Relaxed structures from a DFT study of interstitial H near the interface of amorphous HfO2 on amorphous InGa3Zn2O8

They can include metastable forms and reference structures, such as a clean host or a free molecule. Learned potentials proposed many of the starting structures, and made any amorphous part.

A periodic cell (Ga30HHf40In10O160Zn20, charge +1), relaxed in r2SCAN:
261
Lattice="11 0 0 0 11 0 0 0 25.96" pbc="T T T"
O 6.261 8.394 0.028
Ga 0.883 4.823 0.142
O 0.646 1.327 0.397
Ga 1.831 9.368 0.541
O 4.531 5.735 0.74
O 4.295 10.987 0.676
O 0.511 8.094 0.825
O 10.285 5.824 0.946
O 3.466 8.449 0.918
Zn 4.789 1.885 0.981
In 9.774 2.417 1.09
O 7.71 9.959 1.319
O 1.843 5.487 1.633
Zn 7.305 0.85 1.692
O 7.171 5.83 1.682
Zn 7.087 7.95 1.767
In 9.804 9.8 1.799
O 1.1 10.368 1.949
Ga 1.429 1.287 2.136
Zn 5.698 4.55 2.064
Ga 4.509 9.763 2.091
O 3.182 2.025 2.191
O 6.248 2.607 2.151
Ga 0.56 6.764 2.205
O 9.017 7.76 2.301
O 0.614 3.039 2.39
Ga 8.889 5.603 2.45
In 3.493 6.74 2.402
O 9.371 0.84 2.482
O 8.971 3.728 2.568
Zn 2.617 3.835 2.699
O 5.281 8.089 2.912
O 5.795 0.029 2.984
O 1.76 7.821 3.137
O 4.23 4.912 3.386
O 3.381 10.136 3.515
Zn 7.585 2.897 3.615
O 10.619 5.875 3.566
Zn 4.043 0.999 3.713
Ga 1.53 9.635 3.727
Ga 0.124 4.078 3.87
O 10.382 9.583 3.937
O 1.197 0.758 4.078
O 8.2 6.017 4.252
In 9.425 7.715 4.405
In 10.11 0.779 4.502
Ga 6.745 10.714 4.473
O 1.864 4.283 4.557
Ga 5.258 7.803 4.741
O 7.167 8.909 4.85
O 8.043 0.978 4.948
O 3.469 6.895 4.929
O 10.224 2.973 5.03
O 6.618 3.569 5.088
Ga 3.432 5.025 5.168
O 3.702 1.99 5.269
Ga 7.239 5.198 5.542
O 1.595 9.276 5.589
O 5.956 6.478 5.739
H 7.423 8.868 5.79
O 5.886 0.226 6
In 1.913 1.28 6.023
Zn 5.079 2.927 6.172
Ga 2.733 8.022 6.186
O 9.719 7.917 6.437
O 4.558 8.692 6.37
O 10.816 0.335 6.551
Zn 0.008 9.334 6.704
Ga 7.475 1.138 6.783
Ga 10.432 3.415 6.8
O 4.079 4.548 6.84
Ga 4.73 10.389 7.134
O 1.049 2.678 7.31
O 7.931 5.203 7.278
O 10.529 5.172 7.266
O 3.011 0.007 7.383
Zn 5.65 7.196 7.457
O 6.309 2.336 7.573
O 9.082 2.318 7.568
Ga 9.101 6.638 7.631
O 2.003 7.433 7.749
O 8.315 10.746 7.762
O 7.42 7.711 8.146
Ga 9.927 0.626 8.213
Zn 0.902 5.869 8.313
O 5.773 10.423 8.629
In 7.683 3.618 8.684
O 0.372 9.829 8.664
Ga 4.179 4.661 8.791
O 4.527 6.657 8.908
Ga 7.436 9.436 8.873
Ga 2.184 10.34 8.903
Zn 1.747 2.664 9.027
O 3.752 2.861 9.137
Zn 5.45 1.552 9.185
O 10.187 6.911 9.212
Ga 2.832 7.392 9.479
O 5.991 4.627 9.581
O 2.355 5.459 9.608
O 3.453 9.182 9.571
O 1.928 0.782 9.963
O 9.899 1.007 10.039
Ga 10.705 8.705 10.033
O 7.169 2.048 10.08
O 8.928 9.342 10.136
In 6.282 6.626 10.242
O 8.851 4.165 10.442
O 6.406 8.815 10.474
O 1.325 7.843 10.61
Ga 9.543 5.874 10.684
Ga 4.856 9.896 10.68
O 4.824 0.718 10.786
O 1.117 3.143 10.764
Ga 8.295 0.927 11.015
Zn 0.481 0.458 11.154
In 3.291 1.997 11.215
O 8.129 6.865 11.166
Ga 1.83 4.799 11.435
Zn 7.201 3.462 11.551
O 3.537 4.025 11.68
O 10.961 5.329 11.691
Ga 7.934 8.807 11.694
O 5.029 6.695 11.897
O 0.072 9.61 11.856
In 10.25 3.149 12.026
O 7.664 10.677 12.205
O 4.516 9.386 12.394
O 8.329 2.101 12.499
Ga 1.125 8.044 12.505
Ga 4.707 5.062 12.55
O 10.948 1.294 12.821
O 2.098 6.322 12.825
O 2.77 0.927 12.919
O 6.235 4.151 12.97
Zn 5.678 8.074 13.209
O 1.273 3.724 13.325
O 10.574 7.412 13.406
O 7.584 8.232 13.382
Zn 10.358 10.409 13.471
Zn 3.442 10.225 13.638
O 9.694 4.201 13.815
Hf 0.236 5.525 13.879
Hf 7.393 0.804 14.087
Hf 1.532 1.937 14.104
O 2.097 8.622 14.062
O 4.29 5.235 14.394
Zn 8.909 7.444 14.543
O 5.706 2.028 14.695
Hf 3.17 6.925 14.716
O 8.909 10.675 14.729
Hf 5.754 4.021 15.043
O 4.907 7.945 14.98
O 0.533 10.82 15.048
O 8.438 2.135 15.337
O 6.111 10.615 15.264
O 1.653 5.668 15.37
O 2.998 2.423 15.497
O 3.295 10.569 15.535
O 7.341 5.065 15.597
O 10.069 5.951 15.622
O 0.35 2.228 15.746
Hf 9.144 4.075 15.82
Hf 9.922 0.853 16.102
Hf 4.588 0.989 16.108
O 7.941 7.875 16.164
Hf 1.552 9.47 16.155
Hf 6.161 8.866 16.426
O 2.687 7.675 16.603
O 10.986 8.114 16.7
O 5.404 3.95 17.022
Hf 1.816 2.997 17.149
O 10.959 4.131 17.073
Hf 0.686 6.216 17.086
O 10.126 10.386 17.491
O 5.943 1.212 17.601
O 5.473 7.191 17.553
O 8.439 4.276 17.73
Hf 9.133 8.497 17.738
Hf 6.854 5.638 17.794
O 9.508 1.838 17.879
O 3.491 1.88 17.888
O 4.937 9.719 17.923
O 7.495 9.711 17.887
O 2.141 10.092 17.899
O 2.189 4.827 18.017
Hf 3.682 8.084 18.429
O 1.036 1.782 18.557
O 8.241 6.853 18.687
Hf 5.275 2.849 18.787
Hf 10.052 3.651 18.907
O 10.755 5.769 18.917
O 1.653 7.514 18.986
Hf 10.066 0.419 19.245
Hf 6.404 10.942 19.202
Hf 2.674 0.501 19.31
O 6.076 4.777 19.413
O 10.137 8.444 19.541
O 3.838 6.465 19.675
O 6.914 2.101 19.786
Hf 1.784 5.62 19.921
O 4.63 0.933 19.987
O 3.253 9.423 20.091
O 8.354 10.809 20.115
O 0.768 10.798 20.185
O 0.734 3.897 20.328
O 8.864 4.534 20.286
O 4.186 3.443 20.421
Hf 9.466 6.51 20.447
O 9.854 2.083 20.454
Hf 0.969 8.777 20.505
O 6.132 9.738 20.91
O 2.373 1.593 21.131
Hf 4.752 5.324 21.16
Hf 7.614 3.25 21.272
O 0.41 6.795 21.274
O 8.052 7.688 21.322
Hf 0.566 2.272 21.511
O 2.665 5.591 21.747
Hf 8.082 9.634 21.797
Hf 4.372 9.043 21.852
O 10.25 9.468 21.925
Hf 4.223 2.001 21.977
O 6.647 4.902 21.976
O 5.29 7.177 22.017
O 2.283 8.443 22.149
O 6.237 2.134 22.506
O 9.142 5.732 22.51
O 4.254 10.958 22.521
O 8.719 2.78 22.916
O 4.251 3.96 22.887
Hf 7.235 6.679 22.944
O 0.506 3.448 23.119
Hf 1.636 6.766 23.064
O 0.43 0.917 23.224
O 7.144 8.723 23.473
O 8.653 10.756 23.491
Hf 10.645 10.146 23.723
Hf 9.692 4.333 23.825
O 3.191 1.709 24.014
O 0.329 8.206 23.966
O 4.265 8.919 24.014
Hf 7.126 2.201 24.396
O 3.091 6.341 24.42
O 0.306 5.782 24.502
O 5.782 5.953 24.456
Hf 3.952 10.864 24.552
O 6.09 0.315 24.713
Hf 1.29 2.138 24.657
Hf 4.146 4.461 24.76
O 8.424 6.693 24.767
O 8.043 3.959 25.003
O 1.946 10.318 24.956
Hf 7.493 9.928 25.137
Hf 4.631 7.447 25.328
O 5.444 3.008 25.41
Hf 10.186 7.353 25.38
O 10.683 3.476 25.51
O 2.342 3.793 25.459
O 9.602 9.423 25.503
Zn 7.204 5.487 25.775
O 8.236 1.319 25.899

A periodic cell (Ga30HHf40In10O160Zn20, charge +1), relaxed in r2SCAN:
261
Lattice="11 0 0 0 11 0 0 0 25.96" pbc="T T T"
O 6.232 8.431 0.039
Ga 0.91 4.86 0.122
O 0.646 1.341 0.388
Ga 1.796 9.384 0.541
O 4.29 10.998 0.67
O 4.54 5.752 0.765
O 10.282 5.87 0.859
O 0.382 8.178 0.894
O 3.409 8.456 0.909
Zn 4.807 1.892 0.989
In 9.78 2.43 1.087
O 7.759 9.936 1.312
O 1.825 5.551 1.621
Zn 7.33 0.838 1.724
O 7.184 5.822 1.769
Zn 7.05 7.994 1.79
In 9.826 9.795 1.795
O 1.11 10.399 1.953
Ga 1.447 1.307 2.129
Zn 5.681 4.548 2.084
Ga 4.501 9.783 2.086
O 3.193 2.046 2.185
O 6.244 2.626 2.186
Ga 0.553 6.812 2.249
Ga 9 5.637 2.272
O 0.625 3.047 2.379
O 8.918 7.676 2.438
O 9.369 0.858 2.462
In 3.494 6.757 2.462
O 8.965 3.773 2.559
Zn 2.608 3.85 2.71
O 5.229 8.091 2.859
O 5.815 0.049 2.969
O 1.75 7.864 3.155
O 4.215 4.89 3.393
O 10.544 5.823 3.46
O 3.396 10.181 3.516
Zn 7.59 2.942 3.631
Zn 4.12 1.042 3.697
Ga 1.554 9.682 3.727
Ga 0.108 4.091 3.851
O 10.325 9.625 3.924
O 1.198 0.754 4.077
In 10.102 0.781 4.489
In 9.105 7.971 4.527
Ga 6.771 10.654 4.474
O 1.844 4.334 4.552
Ga 5.429 7.917 4.715
O 7.118 8.879 4.696
O 8.032 0.993 4.926
O 3.484 6.906 4.899
O 10.244 2.938 4.992
O 3.721 2.026 5.248
O 6.695 3.614 5.157
Ga 3.429 5.052 5.179
O 8.755 6.045 5.275
O 1.615 9.331 5.588
O 5.935 6.439 5.653
Ga 7.25 5.195 5.798
O 5.881 0.251 5.977
In 1.969 1.213 6.002
Ga 2.748 8.038 6.133
Zn 5.08 2.955 6.18
O 4.556 8.72 6.325
O 10.8 0.37 6.564
O 9.681 8.103 6.575
Ga 7.44 1.186 6.738
Zn 0.059 9.395 6.736
Ga 10.544 3.312 6.75
O 4.096 4.578 6.864
O 10.775 5.077 7.144
H 7.822 8.258 7.053
Ga 4.763 10.392 7.127
Ga 9.424 6.353 7.157
O 1.144 2.614 7.3
O 3.042 0 7.401
Zn 5.516 7.178 7.367
O 6.321 2.385 7.582
O 9.13 2.395 7.577
O 7.876 5.33 7.605
O 2.088 7.424 7.731
O 7.186 8.138 7.782
O 8.281 10.873 7.795
Ga 9.908 0.695 8.211
Zn 0.989 5.868 8.359
O 0.438 9.817 8.675
O 5.721 10.553 8.673
In 7.701 3.594 8.757
Ga 4.182 4.625 8.835
O 4.593 6.649 8.919
Ga 7.393 9.602 8.896
Ga 2.227 10.329 8.926
Zn 1.765 2.603 9.044
O 10.271 6.815 9.093
Zn 5.434 1.565 9.214
O 3.762 2.821 9.155
Ga 2.882 7.397 9.485
O 2.437 5.453 9.633
O 3.496 9.178 9.604
O 5.948 4.553 9.706
Ga 10.713 8.614 9.924
O 1.959 0.756 10.007
O 9.913 1.006 10.046
O 8.945 9.297 10.048
O 7.181 2.009 10.091
In 6.252 6.562 10.305
O 6.417 8.794 10.411
O 8.872 4.114 10.497
Ga 9.578 5.833 10.564
O 1.343 7.823 10.591
O 1.105 3.152 10.742
Ga 4.887 9.918 10.708
O 4.877 0.741 10.888
Ga 8.32 0.914 11.037
O 8.16 6.85 11.018
Zn 0.475 0.389 11.148
In 3.297 1.972 11.26
Ga 1.824 4.783 11.45
Zn 7.157 3.422 11.57
Ga 7.977 8.762 11.627
O 3.522 3.995 11.717
O 10.96 5.347 11.675
O 0.04 9.565 11.847
O 4.994 6.686 11.934
In 10.244 3.145 12.024
O 7.725 10.616 12.184
O 4.579 9.392 12.419
O 8.285 2.072 12.53
Ga 1.109 8.029 12.489
Ga 4.683 5.043 12.581
O 10.916 1.271 12.796
O 2.095 6.305 12.828
O 2.732 0.886 12.937
O 6.233 4.164 12.99
Zn 5.712 8.065 13.231
O 1.244 3.696 13.314
O 7.618 8.139 13.301
O 10.583 7.403 13.434
Zn 10.331 10.38 13.458
Zn 3.445 10.197 13.636
O 9.68 4.188 13.819
Hf 0.225 5.511 13.874
O 2.098 8.614 14.044
Hf 7.38 0.796 14.087
Hf 1.484 1.899 14.106
O 4.282 5.215 14.426
Zn 8.91 7.423 14.542
O 5.683 2.021 14.704
Hf 3.164 6.916 14.713
O 8.894 10.663 14.729
O 4.911 7.927 14.984
O 0.527 10.836 15.044
Hf 5.767 4.014 15.057
O 8.401 2.119 15.348
O 6.098 10.601 15.261
O 1.645 5.659 15.367
O 2.949 2.379 15.501
O 3.294 10.54 15.538
O 7.353 5.054 15.614
O 10.067 5.931 15.63
O 0.285 2.256 15.731
Hf 9.158 4.05 15.832
Hf 9.899 0.845 16.102
Hf 4.571 0.973 16.113
O 7.941 7.887 16.148
Hf 1.547 9.47 16.149
Hf 6.153 8.862 16.43
O 2.68 7.673 16.598
O 10.98 8.11 16.696
O 5.404 3.959 17.036
Hf 1.798 2.992 17.147
O 10.96 4.131 17.096
Hf 0.683 6.214 17.083
O 10.119 10.384 17.492
O 5.936 1.213 17.598
O 5.475 7.191 17.562
O 8.441 4.274 17.744
Hf 9.129 8.495 17.734
Hf 6.855 5.63 17.8
O 9.5 1.841 17.88
O 3.484 1.884 17.892
O 4.927 9.726 17.915
O 7.487 9.705 17.889
O 2.126 10.094 17.895
O 2.191 4.822 18.015
Hf 3.681 8.083 18.426
O 1.026 1.77 18.549
O 8.242 6.853 18.687
Hf 5.269 2.847 18.791
Hf 10.046 3.657 18.922
O 10.755 5.774 18.925
O 1.655 7.514 18.983
Hf 10.071 0.425 19.241
Hf 6.405 10.948 19.198
Hf 2.675 0.498 19.311
O 6.088 4.771 19.429
O 10.137 8.445 19.539
O 3.84 6.465 19.673
O 6.913 2.104 19.788
Hf 1.787 5.62 19.915
O 4.63 0.936 19.986
O 3.257 9.429 20.082
O 8.356 10.814 20.107
O 0.77 10.799 20.19
O 0.741 3.897 20.325
O 8.873 4.545 20.316
O 4.188 3.448 20.429
O 9.857 2.085 20.458
Hf 9.465 6.524 20.456
Hf 0.971 8.778 20.496
O 6.13 9.744 20.902
O 2.375 1.595 21.126
Hf 4.754 5.33 21.163
Hf 7.598 3.261 21.276
O 0.412 6.801 21.277
O 8.043 7.695 21.326
Hf 0.569 2.278 21.511
O 2.669 5.591 21.744
Hf 8.078 9.645 21.79
Hf 4.373 9.05 21.853
O 10.244 9.466 21.923
Hf 4.222 2.006 21.983
O 6.646 4.915 21.992
O 5.287 7.183 22.022
O 2.294 8.448 22.132
O 6.234 2.146 22.513
O 9.14 5.769 22.549
O 4.256 10.964 22.523
O 8.708 2.802 22.924
O 4.255 3.97 22.896
Hf 7.224 6.697 22.96
O 0.504 3.458 23.118
Hf 1.653 6.775 23.055
O 0.431 0.936 23.222
O 7.13 8.745 23.467
O 8.644 10.781 23.471
Hf 10.643 10.168 23.708
Hf 9.694 4.339 23.83
O 3.192 1.716 24.012
O 0.374 8.239 23.966
O 4.254 8.922 24.017
Hf 7.123 2.22 24.407
O 3.093 6.345 24.425
O 0.318 5.804 24.477
O 5.781 5.974 24.48
Hf 3.946 10.867 24.555
O 6.088 0.332 24.715
Hf 1.295 2.156 24.658
Hf 4.159 4.478 24.766
O 8.393 6.751 24.807
O 8.043 3.992 25.022
O 1.935 10.335 24.958
Hf 7.491 9.941 25.128
Hf 10.186 7.384 25.329
O 5.451 3.023 25.422
Hf 4.605 7.465 25.359
O 10.695 3.507 25.518
O 2.354 3.808 25.462
O 9.596 9.443 25.456
Zn 7.187 5.514 25.817
O 8.223 1.334 25.91

A periodic cell (Ga30HHf40In10O160Zn20, charge +1), relaxed in r2SCAN:
261
Lattice="11 0 0 0 11 0 0 0 25.96" pbc="T T T"
Ga 0.884 4.846 0.162
O 0.692 1.359 0.413
Ga 1.798 9.389 0.522
O 4.215 0.018 0.669
O 4.474 5.761 0.742
O 10.296 5.862 0.915
O 0.433 8.152 0.877
O 3.416 8.476 0.916
Zn 4.739 1.884 1.034
In 9.807 2.404 1.071
O 7.756 9.907 1.258
Zn 7.306 0.787 1.674
O 1.823 5.532 1.661
O 7.154 5.845 1.663
Zn 7.031 7.967 1.739
In 9.817 9.752 1.775
O 1.098 10.389 1.932
Zn 5.619 4.625 1.976
O 6.172 2.698 2.096
Ga 4.476 9.825 2.115
Ga 1.467 1.298 2.168
O 3.214 2.022 2.343
Ga 0.516 6.79 2.263
O 8.948 7.728 2.334
O 0.632 3.039 2.41
O 9.281 0.859 2.458
O 9.02 3.797 2.458
Ga 8.895 5.684 2.452
In 3.454 6.786 2.457
Zn 2.614 3.857 2.747
O 5.841 0.033 2.898
O 5.224 8.082 2.858
O 1.713 7.862 3.179
Zn 7.544 3.088 3.337
O 4.242 4.918 3.405
O 10.558 5.852 3.556
O 3.371 10.195 3.557
Ga 1.497 9.668 3.716
Ga 0.128 4.102 3.873
O 10.301 9.571 3.903
O 1.115 0.708 4.043
Zn 4.02 1.035 3.981
O 8.113 5.987 4.258
In 10.03 0.749 4.429
Ga 6.691 10.558 4.445
In 9.048 7.892 4.47
O 1.846 4.407 4.559
Ga 5.423 7.771 4.704
O 7.052 8.813 4.799
O 3.495 6.946 4.87
O 10.228 2.947 5.014
O 8.052 0.632 5.133
O 6.944 3.35 5.113
Ga 3.448 5.083 5.175
O 3.313 2.032 5.484
O 5.567 0.461 5.638
Ga 7.227 5.119 5.557
O 1.631 9.397 5.628
O 5.848 6.299 5.739
In 1.695 0.925 6.088
Ga 2.773 8.07 6.122
Ga 7.142 1.855 6.192
O 4.606 8.674 6.333
O 10.702 0.173 6.431
O 9.738 7.813 6.431
Ga 10.273 3.394 6.779
Zn 0.005 9.216 6.768
O 3.868 4.659 6.923
Ga 4.806 10.41 6.945
H 8.393 10.478 6.908
Zn 4.177 2.704 7.014
O 7.98 5.091 7.256
O 10.572 5.093 7.304
O 8.814 2.305 7.419
Zn 5.65 7.207 7.407
O 3.125 0.006 7.456
O 0.533 2.227 7.589
O 6.061 2.376 7.587
Ga 9.135 6.545 7.623
O 2.044 7.461 7.702
O 8.678 10.411 7.832
Ga 9.998 0.838 8.09
Zn 0.933 5.917 8.272
O 7.423 7.51 8.258
O 6.055 10.321 8.269
In 7.551 3.61 8.725
O 0.519 9.805 8.657
Ga 4.086 4.789 8.865
O 4.544 6.729 8.918
Ga 7.54 9.272 8.868
O 3.55 2.95 8.96
Ga 2.288 10.361 8.969
Zn 5.866 1.112 9.068
Zn 1.587 2.686 9.058
O 10.216 6.896 9.194
Ga 2.837 7.438 9.456
O 5.897 4.629 9.604
O 2.351 5.526 9.624
O 3.518 9.182 9.658
O 1.982 0.82 9.999
O 9.946 1.015 9.969
Ga 10.764 8.744 10.015
O 7.234 2.004 10.096
In 6.321 6.631 10.208
O 8.977 9.3 10.185
O 8.801 4.193 10.421
O 6.438 8.858 10.456
O 4.848 0.609 10.56
O 1.345 7.863 10.606
Ga 9.544 5.886 10.669
O 1.068 3.21 10.785
Ga 4.866 9.812 10.817
Ga 8.401 0.902 11.008
In 3.449 2.013 11.053
Zn 0.515 0.503 11.155
O 8.134 6.865 11.202
O 3.578 4.05 11.545
Ga 1.838 4.84 11.454
Zn 7.313 3.469 11.633
O 10.947 5.371 11.705
Ga 7.963 8.805 11.72
O 0.129 9.657 11.842
O 5.104 6.7 11.901
In 10.32 3.149 12.065
O 7.695 10.692 12.202
O 8.455 2.082 12.483
Ga 4.75 5.045 12.494
Ga 1.161 8.081 12.498
O 4.626 9.416 12.535
O 2.111 6.356 12.793
O 2.993 1.054 12.865
O 0.123 1.316 12.878
O 6.189 4.041 12.981
O 1.364 3.821 13.31
Zn 5.745 8.004 13.276
O 10.616 7.479 13.431
O 7.631 8.259 13.412
Zn 10.419 10.415 13.471
Zn 3.452 10.284 13.664
O 9.737 4.2 13.811
Hf 0.23 5.575 13.872
O 2.166 8.645 14.035
Hf 7.455 0.783 14.105
Hf 1.763 2.066 14.057
O 4.259 5.239 14.311
Zn 8.973 7.524 14.581
O 5.811 1.998 14.749
Hf 3.187 6.935 14.696
O 8.944 10.656 14.736
O 4.94 7.906 15.014
Hf 5.615 3.97 15.083
O 0.475 10.638 15.081
O 8.569 2.121 15.309
O 1.653 5.705 15.341
O 6.151 10.588 15.272
O 3.227 2.588 15.466
O 3.242 10.67 15.53
O 7.248 5.008 15.579
O 10.047 5.959 15.608
O 0.634 2.058 15.742
Hf 9.073 4.105 15.789
Hf 10.027 0.833 16.084
Hf 4.666 0.948 16.142
O 7.96 7.853 16.184
Hf 1.577 9.424 16.179
Hf 6.183 8.849 16.451
O 2.729 7.665 16.598
O 0 8.081 16.729
O 10.964 4.065 16.985
Hf 1.896 2.976 17.149
O 5.378 3.969 17.074
Hf 0.675 6.172 17.073
O 10.103 10.371 17.5
O 6.017 1.221 17.619
O 5.494 7.202 17.599
O 8.444 4.271 17.716
Hf 6.845 5.622 17.814
Hf 9.146 8.478 17.762
O 3.534 1.826 17.862
O 9.585 1.828 17.854
O 7.488 9.668 17.926
O 4.919 9.761 17.859
O 2.147 10.063 17.92
O 2.181 4.823 17.991
Hf 3.69 8.086 18.44
O 1.101 1.79 18.575
O 8.243 6.827 18.701
Hf 5.302 2.832 18.816
Hf 10.085 3.637 18.876
O 10.757 5.74 18.886
O 1.67 7.507 18.991
Hf 10.092 0.416 19.243
Hf 6.439 10.943 19.221
Hf 2.701 0.483 19.315
O 6.108 4.753 19.442
O 10.143 8.414 19.552
O 3.847 6.436 19.658
O 6.944 2.09 19.81
Hf 1.801 5.616 19.915
O 4.658 0.934 19.984
O 3.3 9.42 20.089
O 8.384 10.805 20.112
O 0.788 10.782 20.18
O 0.755 3.892 20.31
O 8.893 4.51 20.275
O 9.886 2.079 20.435
O 4.184 3.435 20.418
Hf 9.47 6.484 20.452
Hf 0.972 8.764 20.508
O 6.152 9.731 20.9
O 2.393 1.569 21.133
Hf 4.755 5.317 21.168
Hf 7.63 3.258 21.286
O 0.417 6.766 21.262
O 8.069 7.67 21.328
Hf 0.59 2.27 21.501
O 2.678 5.581 21.737
Hf 8.108 9.62 21.788
Hf 4.392 9.041 21.864
O 10.283 9.442 21.922
Hf 4.234 2 21.989
O 6.651 4.901 21.99
O 5.292 7.169 22.009
O 2.297 8.426 22.123
O 6.243 2.141 22.516
O 9.139 5.719 22.519
O 4.279 10.96 22.523
O 8.738 2.763 22.909
O 4.255 3.962 22.885
Hf 7.227 6.681 22.952
O 0.536 3.457 23.102
Hf 1.642 6.753 23.057
O 0.426 0.937 23.22
O 7.108 8.738 23.431
O 8.67 10.741 23.463
Hf 10.682 10.144 23.717
Hf 9.713 4.311 23.809
O 3.195 1.713 24.002
O 0.386 8.207 23.976
O 4.23 8.919 24.014
Hf 7.102 2.218 24.415
O 3.091 6.338 24.403
O 0.309 5.78 24.486
O 5.774 5.966 24.473
Hf 3.945 10.864 24.553
O 6.087 0.311 24.729
Hf 1.304 2.15 24.655
Hf 4.148 4.471 24.76
O 8.411 6.771 24.763
O 1.907 10.335 24.927
O 8.04 3.985 24.967
Hf 7.502 9.915 25.099
O 5.423 3.005 25.409
Hf 10.201 7.355 25.361
Hf 4.595 7.458 25.355
O 10.697 3.486 25.5
O 2.346 3.807 25.476
O 9.624 9.434 25.455
Zn 7.237 5.514 25.764
O 8.224 1.344 25.906
O 6.226 8.421 25.948
